Relaxed structures from a DFT study of N on O's site in amorphous In-Ga-Zn oxide (In:Ga:Zn = 3:2:1)

They can include metastable forms and reference structures, such as a clean host or a free molecule. Learned potentials proposed many of the starting structures, and made any amorphous part.

A periodic cell (Ga24In36NO101Zn12, charge +1), relaxed in r2SCAN:
174
Lattice="13.0278 0 0 0 13.0278 0 0 0 13.0278" pbc="T T T"
Zn 0.791 8.587 0.001
Ga 2.797 5.561 0.181
O 7.592 5.923 0.184
In 3.683 0.807 0.274
O 8.908 0.968 0.267
O 7.011 2.879 0.263
O 8.525 10.191 0.271
In 6.274 10.986 0.266
O 9.796 7.946 0.648
O 3.951 2.979 0.835
O 4.485 6.068 0.779
In 12.839 5.113 0.903
Ga 10.328 9.852 0.918
O 5.737 12.877 1.073
Ga 2.88 10.626 1.181
In 10.492 2.387 1.317
In 7.697 8.149 1.295
O 10.7 11.741 1.284
O 1.214 9.859 1.352
Zn 7.476 4.424 1.545
O 1.821 4.764 1.455
In 7.398 1.234 1.69
O 0.428 12.612 1.749
O 3.585 8.668 1.92
O 11.694 3.873 1.994
O 9.333 5.598 2.144
Ga 2.701 3.215 2.185
O 6.55 10.177 2.246
O 3.145 0.759 2.306
O 1.057 2.39 2.326
O 8.668 2.91 2.308
O 12.442 6.625 2.368
Ga 4.947 6.037 2.594
In 10.477 7.326 2.643
O 11.183 9.452 2.584
In 12.845 10.757 2.564
O 3.888 11.108 2.658
Ga 1.394 0.677 2.839
O 5.959 7.614 2.919
Ga 5 9.389 2.903
Ga 10.333 12.728 2.915
O 11.121 1.337 3.03
O 6.175 4.747 2.971
O 8.486 12.842 3.132
O 8.625 8.356 3.181
In 4.859 12.939 3.156
O 6.143 1.581 3.317
Zn 2.742 7.848 3.521
In 12.55 2.928 3.668
O 3.515 3.179 3.842
In 9.218 4.3 3.801
O 3.551 6.125 3.752
Zn 7.605 11.092 3.76
O 11.39 11.713 4.072
O 1.067 10.949 4.305
In 12.861 6.376 4.396
In 5.637 3.278 4.507
O 0.724 4.49 4.497
O 1.163 7.959 4.526
O 4.107 9.264 4.539
Zn 2.969 11.006 4.493
O 0.673 0.932 4.565
In 7.285 7.477 4.551
Zn 7.497 0.856 4.699
O 11.084 4.129 4.665
O 6.175 12.132 4.69
O 11.094 7.671 4.769
In 10.655 9.755 4.851
O 3.574 12.839 4.991
In 2.686 4.67 5.092
N 7.749 3.582 5.17
O 8.767 6.179 5.217
O 8.857 10.711 5.191
In 12.829 12.191 5.536
O 8.441 2.333 5.627
In 2.17 1.128 6.045
O 6.05 1.458 6.125
O 6.81 8.905 6.06
In 1.078 9.259 6.075
O 4.489 4.07 6.189
Ga 5.114 12.925 6.183
O 12.278 10.284 6.257
Ga 11.461 4.37 6.423
O 6.373 6.273 6.393
Ga 7.854 5.017 6.477
In 4.771 9.526 6.467
O 12.369 6.003 6.582
O 2.489 6.1 6.633
In 10.195 7 6.637
O 2.769 10.293 6.703
O 12.181 2.778 6.965
O 1.915 2.95 7.07
Zn 4.458 5.926 7.075
O 10.109 9.059 7.125
In 8.291 10.239 7.145
O 0.989 12.758 7.157
O 9.909 4.903 7.266
O 5.159 11.411 7.343
O 3.748 0.731 7.419
Zn 10.729 1.713 7.506
Zn 7.289 2.111 7.487
Ga 1.004 6.341 7.678
Ga 6.772 7.714 7.659
O 4.822 7.852 7.839
O 0.496 8.187 7.816
In 3.921 2.953 7.893
O 7.473 4.131 8.047
O 8.482 7.03 8.037
Zn 11.749 9.523 8.052
In 3.087 11.848 8.15
O 11.188 12.997 8.178
O 9.04 1.808 8.326
Ga 0.451 3.132 8.281
O 7.89 11.903 8.393
O 7.056 9.313 8.66
O 0.662 4.912 8.887
O 4.364 4.955 8.885
O 5.696 2.275 8.953
In 0.001 12.724 9.121
In 9.301 3.931 9.184
In 9.405 12.939 9.346
O 2.428 7.118 9.384
O 12.345 10.624 9.442
In 6.083 11.084 9.357
Ga 3.978 8.204 9.458
O 11.306 3.701 9.558
O 3.995 9.991 9.616
O 0.264 1.879 9.7
In 6.256 4.278 9.735
O 3.129 2.323 9.773
Zn 0.885 8.316 9.825
O 1.853 12.085 9.753
Ga 8.637 7.08 9.887
O 4.563 12.453 10.009
Ga 4.621 1.25 10.085
O 6.954 6.396 10.2
O 12.213 7.509 10.211
Ga 3.41 5.736 10.261
In 12.102 5.46 10.471
O 9.75 5.749 10.547
O 7.897 3.279 10.611
O 9.247 8.541 10.826
O 9.915 1.233 10.934
O 9.743 11.488 10.934
O 4.465 7.194 10.985
In 1.705 2.902 11.139
In 11.617 2.483 11.228
Ga 12.641 10.509 11.233
In 2.993 11.088 11.167
O 1.278 9.606 11.3
O 6.868 10.879 11.296
Ga 8.562 10.143 11.397
O 2.667 4.739 11.559
O 5.412 4.72 11.615
Zn 10.976 7.954 11.704
O 12.614 12.294 11.665
O 4.979 1.596 11.845
O 13.024 3.983 11.839
Ga 6.281 6.426 11.938
Ga 8.532 2.386 12.037
In 10.462 12.749 12.447
O 1.765 1.468 12.582
O 9.979 3.506 12.558
O 11.625 6.173 12.552
O 11.783 9.548 12.606
Ga 5.315 3.241 12.671
O 2.117 7.244 12.806
O 6.243 8.148 12.822
O 4.216 10.209 12.808
In 9.634 5.595 12.899
Ga 0.488 0.231 13.019
O 11.871 1.31 12.998
In 4.11 8.092 12.976
O 2.479 12.062 12.984

A periodic cell (Ga24In36NO101Zn12, charge +1), relaxed in HSE06:
174
Lattice="13.0278 0 0 0 13.0278 0 0 0 13.0278" pbc="T T T"
Ga 2.798 5.569 0.165
O 7.612 5.882 0.175
In 3.653 0.818 0.272
O 8.906 0.979 0.279
O 6.997 2.86 0.264
O 8.536 10.186 0.277
In 6.264 11.008 0.268
O 9.801 7.951 0.657
O 3.924 2.98 0.809
O 4.477 6.061 0.793
In 12.827 5.129 0.91
Ga 10.348 9.855 0.911
O 5.762 12.881 1.086
Ga 2.91 10.63 1.173
In 10.478 2.395 1.32
In 7.714 8.196 1.289
O 1.236 9.882 1.343
O 10.694 11.75 1.28
O 1.803 4.774 1.423
Zn 7.463 4.417 1.544
In 7.401 1.238 1.699
O 0.444 12.62 1.744
O 3.598 8.675 1.924
O 11.709 3.859 1.969
Ga 2.696 3.244 2.169
O 9.352 5.593 2.158
O 6.554 10.173 2.23
O 3.152 0.75 2.3
O 1.07 2.399 2.346
O 8.663 2.916 2.309
O 12.424 6.618 2.385
Ga 4.946 6.048 2.603
In 10.47 7.333 2.641
O 11.204 9.464 2.577
In 12.862 10.762 2.551
O 3.907 11.114 2.651
Ga 1.407 0.686 2.84
O 5.952 7.621 2.945
Ga 5.008 9.396 2.905
Ga 10.346 12.735 2.911
O 11.132 1.343 3.013
O 6.167 4.754 2.971
In 4.863 12.948 3.15
O 8.502 12.856 3.147
O 8.621 8.347 3.167
O 6.14 1.591 3.318
Zn 2.755 7.863 3.537
In 12.547 2.949 3.649
O 3.531 3.228 3.805
In 9.199 4.304 3.804
O 3.548 6.136 3.755
Zn 7.616 11.115 3.768
O 11.397 11.714 4.069
O 1.077 10.937 4.286
In 12.86 6.398 4.396
In 5.634 3.294 4.498
O 0.715 4.508 4.491
In 7.29 7.493 4.544
O 4.118 9.288 4.545
Zn 2.98 11.016 4.482
O 0.7 0.911 4.565
O 1.175 7.956 4.555
Zn 7.487 0.873 4.702
O 11.059 4.091 4.659
O 6.167 12.136 4.672
O 11.076 7.681 4.761
In 10.671 9.76 4.848
O 3.577 12.846 4.989
In 2.682 4.679 5.07
N 7.737 3.592 5.171
O 8.745 6.193 5.225
O 8.865 10.678 5.199
In 12.854 12.171 5.506
O 8.414 2.367 5.622
In 2.158 1.098 6.071
O 6.061 1.435 6.135
O 6.807 8.896 6.053
In 1.093 9.255 6.094
O 4.464 4.046 6.182
O 12.296 10.273 6.24
Ga 5.111 12.918 6.176
Ga 11.437 4.374 6.408
O 6.36 6.266 6.408
Ga 7.837 5.022 6.478
O 12.346 6.007 6.549
In 4.775 9.525 6.471
O 2.472 6.067 6.636
In 10.172 7.007 6.627
O 2.773 10.29 6.717
O 12.162 2.8 6.978
O 1.907 2.913 7.085
Zn 4.446 5.912 7.084
O 10.12 9.053 7.132
O 0.958 12.745 7.145
In 8.304 10.221 7.152
O 9.901 4.922 7.261
O 5.168 11.402 7.335
O 3.741 0.713 7.42
Zn 10.739 1.707 7.537
Zn 7.287 2.115 7.492
Ga 0.968 6.322 7.644
Ga 6.766 7.713 7.647
O 4.82 7.861 7.838
O 0.5 8.168 7.813
In 3.904 2.951 7.899
O 8.475 7.05 8.042
Zn 11.766 9.53 8.046
O 7.476 4.135 8.053
In 3.122 11.834 8.164
O 11.189 13.006 8.227
O 9.036 1.802 8.332
Ga 0.443 3.129 8.277
O 7.917 11.873 8.411
O 7.041 9.318 8.639
O 0.621 4.916 8.86
O 4.368 4.947 8.893
O 5.675 2.286 8.956
In 0.015 12.718 9.112
In 9.288 3.934 9.185
O 2.458 7.127 9.4
O 12.339 10.636 9.445
In 6.101 11.082 9.361
In 9.405 12.942 9.358
Ga 4.003 8.204 9.471
O 11.276 3.695 9.573
O 4.011 9.99 9.633
O 0.255 1.882 9.696
In 6.255 4.272 9.736
O 1.863 12.067 9.736
O 3.118 2.32 9.778
Zn 0.9 8.279 9.835
Ga 8.635 7.078 9.89
O 4.58 12.452 9.987
Ga 4.611 1.248 10.082
O 6.965 6.375 10.213
O 12.232 7.482 10.236
Ga 3.428 5.742 10.268
In 12.084 5.447 10.472
O 9.754 5.755 10.542
O 7.893 3.276 10.609
O 9.237 8.543 10.827
O 9.899 1.236 10.946
O 4.489 7.19 10.992
O 9.722 11.504 10.953
In 1.694 2.901 11.139
In 11.601 2.483 11.226
Ga 12.64 10.519 11.231
In 2.995 11.08 11.162
O 1.275 9.617 11.288
O 6.864 10.864 11.309
Ga 8.564 10.143 11.409
O 2.659 4.743 11.547
O 5.414 4.703 11.617
Zn 10.975 7.948 11.703
O 12.604 12.294 11.683
O 4.954 1.578 11.847
O 13.014 3.975 11.815
Ga 6.302 6.397 11.947
Ga 8.527 2.39 12.041
In 10.443 12.757 12.453
O 1.74 1.459 12.571
O 9.967 3.506 12.566
O 11.611 6.153 12.561
O 11.778 9.552 12.592
Ga 5.308 3.22 12.664
O 2.151 7.261 12.802
O 6.262 8.104 12.842
O 4.236 10.189 12.806
In 9.637 5.583 12.914
Ga 0.442 0.259 13.026
O 11.844 1.318 12.992
In 4.142 8.082 12.991
Zn 0.836 8.615 13.013
O 2.536 12.056 12.968

A periodic cell (Ga24In36NO101Zn12, net moment 1 μB), relaxed in r2SCAN:
174
Lattice="13.0278 0 0 0 13.0278 0 0 0 13.0278" pbc="T T T"
Zn 0.741 8.605 0.014
Ga 2.778 5.592 0.176
O 7.598 5.952 0.196
In 3.68 0.835 0.302
O 8.931 0.951 0.282
O 7.05 2.88 0.322
O 8.51 10.15 0.254
In 6.259 10.992 0.261
O 9.791 7.908 0.659
O 4.465 6.105 0.769
O 3.963 3.013 0.863
In 12.816 5.124 0.892
Ga 10.362 9.768 0.86
O 10.987 11.5 1.005
O 5.761 12.885 1.1
Ga 2.804 10.665 1.182
In 10.523 2.309 1.338
In 7.685 8.176 1.279
O 1.126 9.939 1.333
O 1.808 4.806 1.459
Zn 7.539 4.433 1.573
O 0.499 12.695 1.72
In 7.442 1.201 1.758
O 3.527 8.681 1.917
O 11.689 3.859 1.965
Ga 2.703 3.273 2.188
O 9.284 5.55 2.192
O 6.518 10.171 2.235
O 3.185 0.781 2.331
O 1.082 2.438 2.352
O 8.718 2.849 2.386
O 12.388 6.595 2.388
In 12.646 10.944 2.426
Ga 4.942 6.047 2.578
O 11.139 9.432 2.627
O 3.858 11.123 2.64
In 10.43 7.305 2.67
Ga 1.427 0.725 2.851
O 6.144 4.721 2.92
O 5.923 7.625 2.928
Ga 4.953 9.402 2.891
O 11.246 1.4 3.089
O 8.479 12.806 3.098
O 8.584 8.338 3.172
In 4.886 12.919 3.172
O 6.188 1.544 3.421
Zn 2.703 7.836 3.494
In 12.56 2.986 3.672
O 3.55 6.121 3.744
Zn 7.622 11.074 3.714
O 3.508 3.2 3.849
Ga 10.15 0.168 3.858
In 9.2 4.259 3.87
O 11.365 11.799 4.131
O 1.017 10.921 4.238
In 12.795 6.346 4.421
In 5.597 3.28 4.478
O 0.732 4.499 4.521
O 4.06 9.273 4.524
Zn 2.913 11.035 4.457
O 0.721 0.921 4.577
In 7.252 7.504 4.558
O 1.173 7.858 4.567
O 11.088 4.229 4.676
O 6.151 12.049 4.709
O 11.066 7.658 4.795
In 10.677 9.771 4.803
Zn 7.587 0.722 4.851
O 3.597 12.846 5.009
In 2.689 4.698 5.101
N 7.58 3.777 5.186
O 8.72 6.205 5.249
O 8.852 10.664 5.163
O 9.48 0.909 5.406
In 12.89 12.158 5.537
In 1.07 9.241 6.032
In 2.184 1.159 6.054
O 6.778 8.934 6.063
O 6.306 1.354 6.201
O 4.458 4.017 6.218
O 12.273 10.258 6.246
Ga 5.157 12.928 6.19
O 6.305 6.313 6.428
In 4.736 9.557 6.443
Ga 11.413 4.332 6.47
Ga 7.8 5.098 6.566
O 12.335 5.966 6.623
O 2.488 6.063 6.68
In 10.178 7.004 6.656
O 2.738 10.311 6.684
Zn 10.482 1.386 6.964
O 12.029 2.703 6.984
O 1.821 2.919 7.137
Zn 4.441 5.928 7.108
In 8.298 10.271 7.134
O 10.085 9.052 7.163
O 1.035 12.749 7.165
O 9.857 4.904 7.277
O 3.809 0.794 7.393
O 5.127 11.425 7.361
Zn 7.172 2.078 7.743
Ga 0.971 6.319 7.688
Ga 6.731 7.768 7.666
O 4.788 7.897 7.848
O 0.503 8.173 7.778
In 3.821 3 7.959
O 8.416 6.999 8.029
Zn 11.739 9.521 8.041
O 7.437 4.137 8.094
In 3.063 11.891 8.111
O 11.189 12.968 8.136
O 9.023 1.831 8.24
Ga 0.283 3.087 8.299
O 7.883 11.932 8.387
O 7.07 9.341 8.661
O 0.653 4.876 8.896
O 4.347 4.967 8.922
O 5.644 2.318 9.014
In 13.007 12.721 9.129
In 9.319 3.826 9.151
In 9.435 12.974 9.305
O 2.401 7.139 9.383
O 12.395 10.582 9.433
In 6.078 11.101 9.355
Ga 3.947 8.232 9.467
O 11.327 3.707 9.564
O 4.012 10.014 9.624
O 0.232 1.858 9.746
O 1.87 12.128 9.734
O 3.107 2.302 9.818
In 6.256 4.316 9.794
Zn 0.856 8.361 9.785
Ga 8.604 7.046 9.882
O 4.576 12.476 10.032
Ga 4.607 1.261 10.141
O 12.198 7.471 10.093
O 6.913 6.413 10.237
Ga 3.364 5.771 10.264
In 12.116 5.447 10.459
O 9.721 5.728 10.548
O 7.894 3.234 10.614
O 9.217 8.523 10.804
O 9.906 1.229 10.926
O 9.73 11.483 10.892
O 4.43 7.211 10.994
In 1.676 2.922 11.14
In 11.605 2.471 11.235
Ga 12.685 10.497 11.234
In 2.997 11.116 11.15
O 1.337 9.613 11.268
O 6.856 10.881 11.294
Ga 8.554 10.144 11.378
O 2.652 4.757 11.562
Zn 10.97 7.918 11.572
O 12.67 12.3 11.589
O 5.423 4.722 11.672
O 5.003 1.609 11.891
O 13.009 3.984 11.856
Ga 6.25 6.444 11.983
Ga 8.541 2.368 12.062
In 10.469 12.706 12.443
O 11.618 6.177 12.516
O 11.877 9.378 12.511
O 1.775 1.516 12.603
O 9.978 3.492 12.589
Ga 5.354 3.246 12.731
O 2.077 7.266 12.814
O 6.2 8.165 12.837
O 4.189 10.242 12.825
In 9.631 5.592 12.875
Ga 0.516 0.234 12.976
O 11.877 1.282 12.978
In 4.061 8.133 12.967
O 2.471 12.103 12.959

A periodic cell (Ga24In36NO101Zn12, net moment 1 μB), relaxed in HSE06:
174
Lattice="13.0278 0 0 0 13.0278 0 0 0 13.0278" pbc="T T T"
Ga 2.773 5.611 0.157
O 7.617 5.919 0.186
In 3.644 0.851 0.301
O 8.935 0.959 0.3
O 7.038 2.86 0.323
O 8.53 10.149 0.259
In 6.249 11.016 0.266
O 9.799 7.911 0.66
O 3.936 3.016 0.837
O 4.452 6.104 0.778
Ga 10.387 9.763 0.85
In 12.8 5.137 0.894
O 11.009 11.495 0.989
O 5.794 12.889 1.119
Ga 2.831 10.673 1.171
In 10.51 2.317 1.344
In 7.705 8.217 1.265
O 1.148 9.964 1.322
O 1.787 4.818 1.423
Zn 7.536 4.432 1.571
O 0.513 12.708 1.714
In 7.448 1.205 1.773
O 11.7 3.848 1.941
O 3.541 8.689 1.92
Ga 2.694 3.306 2.167
O 9.291 5.547 2.209
O 6.525 10.166 2.218
O 3.192 0.773 2.327
O 1.094 2.45 2.376
O 8.713 2.854 2.391
O 12.37 6.585 2.402
In 12.661 10.952 2.409
Ga 4.938 6.062 2.583
O 11.159 9.44 2.62
O 3.879 11.131 2.629
In 10.422 7.303 2.661
Ga 1.438 0.736 2.852
O 6.132 4.73 2.907
Ga 4.963 9.41 2.891
O 5.913 7.632 2.958
O 11.249 1.419 3.089
O 8.495 12.822 3.114
O 8.583 8.33 3.15
In 4.894 12.929 3.168
O 6.186 1.555 3.43
Zn 2.716 7.856 3.51
In 12.553 3.015 3.653
O 3.542 6.134 3.743
Zn 7.635 11.091 3.724
O 3.519 3.253 3.808
Ga 10.167 0.185 3.87
In 9.183 4.264 3.872
O 11.375 11.805 4.129
O 1.029 10.912 4.215
In 12.794 6.374 4.421
Zn 2.925 11.045 4.44
In 5.586 3.302 4.451
O 0.717 4.52 4.518
In 7.263 7.527 4.547
O 4.07 9.3 4.528
O 0.752 0.894 4.579
O 1.179 7.867 4.586
O 11.06 4.194 4.676
O 6.149 12.051 4.691
O 11.045 7.664 4.784
In 10.693 9.774 4.781
Zn 7.596 0.728 4.861
O 3.606 12.85 5.008
In 2.681 4.707 5.08
N 7.558 3.804 5.177
O 8.861 10.618 5.172
O 8.693 6.225 5.264
O 9.495 0.907 5.417
In 12.917 12.132 5.508
In 2.177 1.125 6.077
O 6.772 8.922 6.056
In 1.085 9.234 6.055
O 6.323 1.317 6.224
O 4.428 3.99 6.206
O 12.285 10.239 6.221
Ga 5.16 12.916 6.183
In 4.738 9.555 6.447
Ga 11.394 4.34 6.46
O 6.285 6.302 6.452
Ga 7.782 5.109 6.575
O 12.312 5.976 6.592
In 10.155 7.012 6.645
O 2.468 6.033 6.681
O 2.741 10.301 6.7
Zn 10.48 1.384 6.989
O 12.01 2.726 7.002
O 1.819 2.88 7.149
Zn 4.423 5.913 7.116
In 8.316 10.247 7.148
O 10.093 9.036 7.19
O 1.015 12.726 7.155
O 9.848 4.92 7.275
O 3.803 0.776 7.394
O 5.132 11.414 7.356
Ga 0.936 6.3 7.657
Ga 6.72 7.763 7.654
Zn 7.161 2.066 7.765
O 4.781 7.908 7.846
O 0.509 8.156 7.78
In 3.812 2.991 7.959
O 8.402 7.007 8.035
Zn 11.759 9.521 8.034
O 7.439 4.131 8.098
In 3.086 11.878 8.116
O 11.189 12.985 8.179
O 9.012 1.818 8.261
Ga 0.284 3.078 8.29
O 7.913 11.894 8.412
O 7.052 9.341 8.643
O 0.606 4.875 8.865
O 4.352 4.954 8.926
O 5.627 2.323 9.024
In 9.305 3.815 9.145
In 13.017 12.719 9.122
In 9.441 12.97 9.324
O 2.434 7.144 9.398
O 12.38 10.602 9.43
In 6.091 11.096 9.361
Ga 3.971 8.234 9.48
O 11.286 3.707 9.594
O 4.028 10.013 9.643
O 0.222 1.864 9.742
O 1.878 12.115 9.716
O 3.099 2.304 9.821
In 6.259 4.313 9.795
Zn 0.877 8.32 9.8
Ga 8.596 7.052 9.884
O 4.589 12.474 10.013
Ga 4.594 1.257 10.141
O 12.221 7.443 10.113
Ga 3.389 5.774 10.269
O 6.922 6.392 10.252
In 12.101 5.432 10.461
O 7.894 3.239 10.619
O 9.724 5.755 10.561
O 9.209 8.533 10.8
O 9.89 1.229 10.944
O 9.716 11.499 10.917
O 4.453 7.207 11.002
In 1.667 2.924 11.138
In 2.998 11.114 11.143
In 11.592 2.467 11.235
Ga 12.683 10.507 11.223
O 1.333 9.628 11.252
O 6.852 10.871 11.309
Ga 8.555 10.149 11.391
O 2.639 4.767 11.549
Zn 10.969 7.911 11.56
O 12.672 12.304 11.593
O 5.423 4.704 11.673
O 13 3.975 11.834
O 4.975 1.591 11.896
Ga 6.265 6.417 11.993
Ga 8.538 2.369 12.067
O 11.608 6.158 12.524
O 11.88 9.378 12.492
In 10.452 12.712 12.458
O 1.749 1.512 12.591
O 9.966 3.49 12.6
Ga 5.349 3.225 12.727
O 2.105 7.294 12.807
O 4.205 10.229 12.821
In 9.628 5.582 12.855
O 6.217 8.125 12.857
O 2.519 12.103 12.944
Ga 0.477 0.255 12.979
O 11.852 1.286 12.976
In 4.089 8.129 12.981
Zn 0.769 8.639 13.023

A periodic cell (Ga24In36NO101Zn12, charge -1), relaxed in r2SCAN:
174
Lattice="13.0278 0 0 0 13.0278 0 0 0 13.0278" pbc="T T T"
Zn 0.723 8.596 0.004
Ga 2.756 5.613 0.133
O 7.608 5.825 0.15
In 6.193 11.063 0.226
In 3.66 0.835 0.319
O 8.928 0.951 0.317
O 7.035 2.821 0.321
O 8.572 10.191 0.251
O 4.445 6.122 0.712
O 9.74 7.904 0.675
O 3.935 3.018 0.837
In 12.801 5.144 0.882
Ga 10.382 9.756 0.852
O 11.043 11.481 0.996
O 5.735 12.924 1.123
Ga 2.779 10.64 1.166
In 10.507 2.326 1.338
In 7.65 8.344 1.319
O 1.098 9.929 1.322
O 1.794 4.827 1.424
Zn 7.558 4.401 1.544
O 0.509 12.695 1.731
In 7.452 1.178 1.833
O 11.683 3.872 1.948
O 3.509 8.678 1.866
O 6.439 10.092 2.042
Ga 2.677 3.297 2.156
O 9.281 5.546 2.2
O 3.178 0.788 2.346
O 1.069 2.447 2.347
O 8.711 2.846 2.405
O 12.369 6.607 2.383
In 12.647 10.944 2.438
Ga 4.921 6.082 2.519
O 11.141 9.419 2.632
O 3.82 11.125 2.62
In 10.4 7.3 2.67
O 6.086 4.716 2.778
Ga 4.931 9.424 2.85
Ga 1.42 0.74 2.863
O 5.917 7.625 2.929
O 11.279 1.391 3.047
O 8.547 12.796 3.09
O 8.591 8.356 3.219
In 4.872 12.908 3.191
O 6.189 1.493 3.513
Zn 2.701 7.838 3.475
In 12.535 3.002 3.661
O 3.536 6.113 3.7
O 3.5 3.225 3.801
Ga 10.182 0.186 3.854
In 9.136 4.307 3.903
O 11.364 11.787 4.126
O 1.016 10.918 4.24
Zn 7.671 11.493 4.193
In 5.585 3.369 4.35
In 12.774 6.355 4.42
O 0.725 4.505 4.489
O 1.155 7.866 4.533
O 4.03 9.221 4.475
Zn 2.919 11.047 4.453
O 0.716 0.919 4.588
In 7.245 7.503 4.553
O 11.067 4.241 4.678
O 5.868 11.704 4.713
O 11.009 7.629 4.812
In 10.665 9.75 4.796
O 3.583 12.873 5.016
Zn 7.867 1.619 5.137
In 2.679 4.691 5.076
N 7.576 3.569 5.155
O 8.65 6.145 5.285
O 9.66 0.97 5.427
O 8.935 10.711 5.376
In 12.878 12.149 5.542
In 1.086 9.252 5.996
In 2.19 1.14 6.067
O 6.825 8.904 6.089
O 4.457 3.987 6.182
O 12.265 10.235 6.233
Ga 5.189 12.858 6.181
In 4.802 9.603 6.341
O 6.488 1.062 6.373
Ga 7.616 4.945 6.432
O 6.242 6.276 6.394
Ga 11.46 4.345 6.464
O 12.396 5.97 6.601
O 2.481 6.059 6.646
O 2.766 10.328 6.618
In 10.103 6.949 6.676
Zn 10.573 1.416 7.037
O 12.088 2.721 6.987
O 1.848 2.917 7.129
Zn 4.402 5.926 7.081
O 1.028 12.734 7.167
O 9.939 4.907 7.316
O 10.131 8.963 7.262
In 8.378 10.172 7.302
O 3.83 0.772 7.4
O 5.131 11.393 7.404
Ga 0.987 6.33 7.685
Ga 6.691 7.727 7.656
O 4.76 7.918 7.784
O 0.54 8.2 7.765
Zn 7.181 2.014 7.867
In 3.846 2.981 7.94
O 8.37 7.006 8.047
Zn 11.818 9.439 8.045
O 7.432 4.13 8.074
In 3.073 11.858 8.098
O 11.211 12.973 8.182
O 9.063 1.83 8.27
Ga 0.33 3.09 8.302
O 7.926 11.853 8.5
O 7.021 9.284 8.713
O 0.663 4.878 8.895
O 4.35 4.961 8.893
O 5.636 2.315 9.049
In 9.32 3.868 9.135
In 13.022 12.717 9.149
O 2.385 7.118 9.329
In 9.456 12.972 9.339
Ga 3.928 8.235 9.406
O 12.408 10.573 9.426
In 6.065 11.075 9.374
O 11.316 3.702 9.592
O 3.961 10.015 9.601
O 1.892 12.156 9.722
O 0.239 1.868 9.751
O 3.096 2.304 9.804
In 6.26 4.321 9.787
Zn 0.878 8.366 9.792
Ga 8.571 7.063 9.884
Ga 4.575 1.244 10.146
O 12.218 7.466 10.057
O 4.582 12.458 10.066
Ga 3.367 5.771 10.232
O 6.9 6.389 10.251
In 12.12 5.444 10.449
O 9.727 5.767 10.537
O 7.902 3.239 10.605
O 9.209 8.543 10.788
O 4.406 7.226 10.936
O 9.777 11.476 10.916
O 9.888 1.225 10.963
In 1.67 2.922 11.142
In 2.972 11.12 11.144
Ga 12.658 10.499 11.232
In 11.592 2.475 11.251
O 1.319 9.623 11.267
O 6.867 10.894 11.308
Ga 8.571 10.163 11.395
O 2.631 4.769 11.526
Zn 10.961 7.917 11.506
O 12.68 12.303 11.581
O 5.393 4.695 11.658
O 4.975 1.59 11.893
O 13.003 3.992 11.863
Ga 6.27 6.386 12.01
Ga 8.527 2.369 12.072
O 11.619 6.205 12.499
O 11.858 9.354 12.491
In 10.456 12.71 12.483
O 1.763 1.515 12.603
O 9.966 3.501 12.593
Ga 5.351 3.223 12.728
O 2.067 7.282 12.761
O 6.224 8.098 12.815
O 4.162 10.244 12.778
In 9.634 5.623 12.875
In 4.081 8.14 12.913
Ga 0.51 0.227 12.985
O 11.876 1.281 12.984
O 2.452 12.101 12.962
